Relaxed structures: P21/c La2Si2O7(011) on P63/mmc MoS2(0001)

1 cell of La2Si2O7(011) on 10 of MoS2(0001), with [100] along [1-100]; the film is strained by +1.5% and +0.5% in the plane and −0.8% along its normal. The learned potential PET-MAD placed the film on the substrate, for up to three pairs of terminations. DFT then relaxed up to 6 Å on each side of the interface, with the rest of the substrate held and the rest of the film rigid, and the same atoms of each slab alone.

The interface (24 La, 40 Mo, 84 O, 80 S and 24 Si atoms), relaxed in r2SCAN+rVV10:
252
Lattice="0 5.4989 0 -15.8738 0 0 0 0 60.48" pbc="T T F"
S -14.288 0.918 7.704
S -11.113 0.918 7.704
S -7.938 0.918 7.704
S -4.763 0.918 7.704
S -1.589 0.918 7.704
S -12.7 3.667 7.704
S -9.525 3.667 7.704
S -6.351 3.667 7.704
S -3.176 3.667 7.704
S -0.001 3.667 7.704
Mo -12.701 1.833 9.259
Mo -9.527 1.833 9.259
Mo -6.352 1.833 9.259
Mo -3.177 1.833 9.259
Mo -0.002 1.833 9.259
Mo -14.289 4.583 9.259
Mo -11.114 4.583 9.259
Mo -7.939 4.583 9.259
Mo -4.764 4.583 9.259
Mo -1.59 4.583 9.259
S -14.289 0.918 10.815
S -11.114 0.918 10.815
S -7.939 0.918 10.815
S -4.764 0.918 10.815
S -1.589 0.918 10.815
S -12.701 3.668 10.815
S -9.526 3.668 10.815
S -6.352 3.668 10.815
S -3.177 3.668 10.815
S -0.002 3.668 10.815
S -12.699 1.833 13.865
S -9.524 1.833 13.865
S -6.349 1.833 13.865
S -3.175 1.833 13.865
S 0 1.833 13.865
S -14.287 4.582 13.865
S -11.112 4.582 13.865
S -7.937 4.582 13.865
S -4.762 4.582 13.865
S -1.587 4.582 13.865
Mo -14.287 0.916 15.421
Mo -11.112 0.916 15.421
Mo -7.937 0.916 15.421
Mo -4.762 0.916 15.421
Mo -1.587 0.916 15.421
Mo -12.699 3.666 15.421
Mo -9.524 3.666 15.421
Mo -6.349 3.666 15.421
Mo -3.175 3.666 15.421
Mo 0 3.666 15.421
S -12.699 1.833 16.976
S -9.524 1.833 16.976
S -6.349 1.833 16.976
S -3.175 1.833 16.976
S 0 1.833 16.976
S -14.287 4.582 16.976
S -11.112 4.582 16.976
S -7.937 4.582 16.976
S -4.762 4.582 16.976
S -1.587 4.582 16.976
S -14.287 0.916 20.066
S -11.112 0.916 20.066
S -7.937 0.916 20.066
S -4.762 0.916 20.066
S -1.587 0.916 20.066
S -12.699 3.666 20.066
S -9.524 3.666 20.066
S -6.349 3.666 20.066
S -3.175 3.666 20.066
S 0 3.666 20.066
Mo -12.699 1.833 21.622
Mo -9.524 1.833 21.622
Mo -6.349 1.833 21.622
Mo -3.175 1.833 21.622
Mo 0 1.833 21.622
Mo -14.287 4.582 21.622
Mo -11.112 4.582 21.622
Mo -7.937 4.582 21.622
Mo -4.762 4.582 21.622
Mo -1.587 4.582 21.622
S -14.287 0.916 23.177
S -11.112 0.916 23.177
S -7.937 0.916 23.177
S -4.762 0.916 23.177
S -1.587 0.916 23.177
S -12.699 3.666 23.177
S -9.524 3.666 23.177
S -6.349 3.666 23.177
S -3.175 3.666 23.177
S 0 3.666 23.177
S -15.863 1.822 26.213
S -6.374 1.82 26.244
S -3.185 1.815 26.211
S -14.273 4.581 26.235
S -4.786 4.572 26.224
S -1.584 4.572 26.205
S -12.685 1.828 26.251
S -9.531 1.826 26.269
S -11.101 4.58 26.265
S -7.954 4.57 26.265
Mo -14.293 0.92 27.792
Mo -11.111 0.913 27.827
Mo -7.947 0.905 27.819
Mo -4.771 0.908 27.783
Mo -1.58 0.909 27.763
Mo -6.36 3.648 27.8
Mo -0.002 3.647 27.767
Mo -12.696 3.662 27.799
Mo -9.528 3.651 27.831
Mo -3.176 3.654 27.752
S -3.164 1.814 29.312
S -0.013 1.829 29.341
S -14.31 4.58 29.334
S -4.756 4.572 29.319
S -1.583 4.572 29.305
S -12.714 1.828 29.361
S -9.527 1.822 29.395
S -6.349 1.818 29.358
S -11.116 4.578 29.377
S -7.932 4.565 29.381
La -3.142 3.602 32.014
O -4.827 2.006 32.091
La -12.886 3.692 32.139
O -12.561 0.559 32.279
O -5.1 4.849 32.453
O -1.861 5.368 32.469
O -10.809 3.321 32.576
La -6.965 3.315 33.042
Si -4.981 0.8 33.193
O -14.389 2.233 33.238
O -14.579 4.956 33.321
Si -13.666 0.797 33.441
O -1.751 2.389 33.366
O -8.825 4.715 33.694
Si -2.067 0.832 33.758
Si -9.856 3.47 33.869
O -6.301 1.212 34.005
O -8.861 2.195 34.04
O -3.665 0.751 34.161
La -0.019 3.566 34.704
O -1.209 0.302 35.01
O -13.054 0.78 34.98
O -6.589 4.024 35.095
O -10.801 3.61 35.206
La -7.953 0.658 35.644
O -4.309 3.344 36.167
O -14.995 2.066 36.347
Si -13.924 0.839 36.358
O -1.641 3.074 36.411
Si -5.899 3.563 36.474
O -14.776 4.959 36.619
Si -10.375 3.55 36.774
O -6.559 2.218 37.11
O -9.568 2.191 37.206
Si -3.036 3.336 37.16
O -9.337 4.778 37.151
La -1.108 0.743 37.325
O -6.233 4.799 37.48
O -13.034 1.185 37.655
O -11.655 3.846 37.713
O -2.955 4.695 38.038
O -3.112 2.106 38.246
La -13.937 3.432 38.44
La -10.995 0.653 38.589
La -7.964 3.485 38.883
La -5.02 0.713 39.032
O -15.844 2.043 39.225
O -0.126 4.952 39.427
O -7.303 0.308 39.755
O -5.923 2.967 39.814
O -12.729 4.845 39.991
La -1.974 3.408 40.148
Si -0.043 0.812 40.329
O -12.433 1.937 40.34
O -9.392 1.954 40.268
O -9.617 4.863 40.348
Si -8.581 0.599 40.694
O -4.162 4.696 40.807
Si -13.041 0.58 41.008
O -1.4 1.135 41.139
Si -5.013 3.333 41.09
O -3.973 2.086 41.21
O -14.629 0.774 41.313
La -11.095 3.459 41.783
O -12.25 0.145 42.345
O -8.161 0.603 42.261
O -1.834 3.976 42.347
O -5.919 3.513 42.43
La -2.992 0.655 42.906
O -15.332 3.336 43.38
O -10.11 2.03 43.48
O -12.686 2.98 43.544
Si -9.067 0.784 43.599
Si -1.045 3.536 43.683
O -9.917 4.921 43.885
Si -5.503 3.517 43.997
O -1.655 2.18 44.348
O -4.464 4.75 44.344
O -4.693 2.162 44.427
Si -14.039 3.306 44.359
La -12.107 0.713 44.545
O -1.358 4.77 44.7
O -8.159 1.155 44.875
O -6.781 3.817 44.933
O -13.954 4.665 45.259
O -14.111 2.077 45.467
La -9.062 3.403 45.66
La -6.121 0.624 45.809
La -3.089 3.456 46.103
La -0.145 0.684 46.252
O -10.969 2.014 46.445
O -11.124 4.923 46.648
O -2.428 0.279 46.976
O -1.048 2.938 47.035
O -7.854 4.816 47.211
La -12.973 3.378 47.369
Si -11.042 0.783 47.55
O -4.517 1.925 47.488
O -7.559 1.908 47.561
O -4.742 4.834 47.569
Si -3.707 0.57 47.916
O -15.166 4.652 48.064
Si -8.183 0.559 48.211
O -12.434 1.042 48.293
O -14.961 2.043 48.347
Si -0.15 3.278 48.328
O -9.769 0.762 48.525
La -6.12 3.466 49.092
O -3.281 0.522 49.473
O -7.482 0.139 49.596
O -1.022 3.346 49.7
O -12.859 3.811 49.679
La -14.04 0.547 50.026
O -10.382 3.356 50.498
O -5.211 1.925 50.678
Si -4.212 0.646 50.814
O -7.75 2.971 50.784
Si -11.971 3.31 50.92
O -5.246 4.905 50.989
Si -0.422 3.306 51.244
O -12.291 1.764 51.366
O -15.611 1.851 51.448
O -15.357 4.633 51.371
Si -9.118 3.354 51.537
La -7.115 0.806 51.656
O -3.2 0.771 52.061
O -12.154 4.322 52.18
O -9.067 4.818 52.26
O -1.518 3.573 52.398
La -1.19 0.371 52.613
O -9.315 2.143 52.625
La -10.962 0.576 52.804

The strained slab of P21/c La2Si2O7(011) alone (24 La, 84 O and 24 Si atoms), relaxed in r2SCAN+rVV10:
132
Lattice="0 5.4989 0 -15.8738 0 0 0 0 34.56" pbc="T T F"
La -3.152 3.578 6.861
O -4.816 2.001 6.96
La -12.896 3.743 7.067
O -12.602 0.583 7.2
O -5.072 4.838 7.306
O -1.919 5.346 7.394
O -10.858 3.348 7.547
La -6.979 3.338 7.981
Si -4.995 0.793 8.054
O -14.398 2.273 8.172
O -1.797 2.385 8.261
O -14.605 4.988 8.262
Si -13.687 0.829 8.376
O -8.836 4.722 8.633
Si -2.118 0.83 8.677
O -6.346 1.178 8.835
Si -9.873 3.484 8.818
O -8.878 2.208 8.978
O -3.716 0.761 9.071
La -0.05 3.58 9.631
O -1.252 0.318 9.932
O -13.069 0.804 9.911
O -6.583 4.031 10.025
O -10.814 3.629 10.153
La -7.963 0.668 10.56
O -4.316 3.354 11.104
Si -13.937 0.856 11.291
O -15.01 2.082 11.278
O -1.65 3.088 11.347
Si -5.905 3.575 11.412
O -14.794 4.978 11.546
Si -10.383 3.565 11.715
O -6.567 2.228 12.037
O -9.58 2.204 12.141
Si -3.046 3.349 12.096
O -9.342 4.793 12.087
La -1.119 0.755 12.26
O -6.244 4.812 12.415
O -13.045 1.197 12.589
O -11.667 3.858 12.648
O -2.967 4.707 12.973
O -3.123 2.118 13.181
La -13.949 3.444 13.374
La -11.007 0.666 13.523
La -7.976 3.498 13.817
La -5.032 0.726 13.966
O -15.855 2.055 14.159
O -0.137 4.965 14.362
O -7.314 0.32 14.69
O -5.935 2.98 14.749
O -12.74 4.858 14.925
La -1.985 3.42 15.083
O -9.403 1.967 15.202
Si -0.055 0.824 15.264
O -12.445 1.95 15.275
O -9.628 4.876 15.283
Si -8.592 0.611 15.629
O -4.174 4.708 15.742
Si -13.052 0.593 15.943
Si -5.025 3.346 16.025
O -1.411 1.147 16.074
O -3.985 2.099 16.144
O -14.64 0.787 16.248
La -11.106 3.471 16.718
O -8.172 0.615 17.195
O -12.261 0.158 17.28
O -1.845 3.988 17.282
O -5.93 3.525 17.365
La -3.003 0.668 17.84
O -15.343 3.349 18.314
O -10.122 2.042 18.415
Si -9.079 0.797 18.534
O -12.698 2.992 18.478
Si -1.057 3.549 18.618
O -9.928 4.934 18.82
Si -5.514 3.53 18.932
O -1.667 2.192 19.283
Si -14.051 3.318 19.294
O -4.475 4.762 19.279
O -4.705 2.175 19.361
La -12.118 0.726 19.48
O -1.369 4.783 19.635
O -8.17 1.168 19.81
O -6.792 3.829 19.868
O -13.966 4.678 20.193
O -14.122 2.089 20.401
La -9.074 3.415 20.595
La -6.132 0.637 20.744
La -3.101 3.469 21.038
La -0.157 0.697 21.187
O -10.98 2.026 21.38
O -11.136 4.936 21.582
O -2.44 0.291 21.91
O -1.06 2.951 21.969
O -7.865 4.829 22.146
La -12.984 3.391 22.303
O -4.528 1.937 22.423
Si -11.054 0.795 22.484
O -7.57 1.921 22.495
O -4.753 4.846 22.503
Si -3.718 0.582 22.851
O -15.178 4.664 22.998
Si -8.194 0.571 23.146
O -12.446 1.055 23.228
O -14.973 2.055 23.282
Si -0.162 3.29 23.262
O -9.78 0.774 23.46
La -6.132 3.479 24.027
O -3.292 0.535 24.407
O -7.493 0.151 24.531
O -1.033 3.359 24.635
O -12.87 3.824 24.614
La -14.052 0.56 24.96
O -10.394 3.368 25.432
O -5.223 1.937 25.613
Si -4.224 0.658 25.749
O -7.761 2.983 25.718
Si -11.983 3.322 25.855
O -5.257 4.918 25.924
Si -0.434 3.319 26.178
O -12.303 1.777 26.3
O -15.369 4.646 26.305
O -15.623 1.863 26.382
Si -9.13 3.366 26.471
La -7.127 0.819 26.591
O -3.212 0.783 26.996
O -12.166 4.335 27.115
O -9.079 4.831 27.195
O -1.53 3.586 27.332
La -1.201 0.384 27.547
O -9.326 2.155 27.559
La -10.974 0.588 27.738
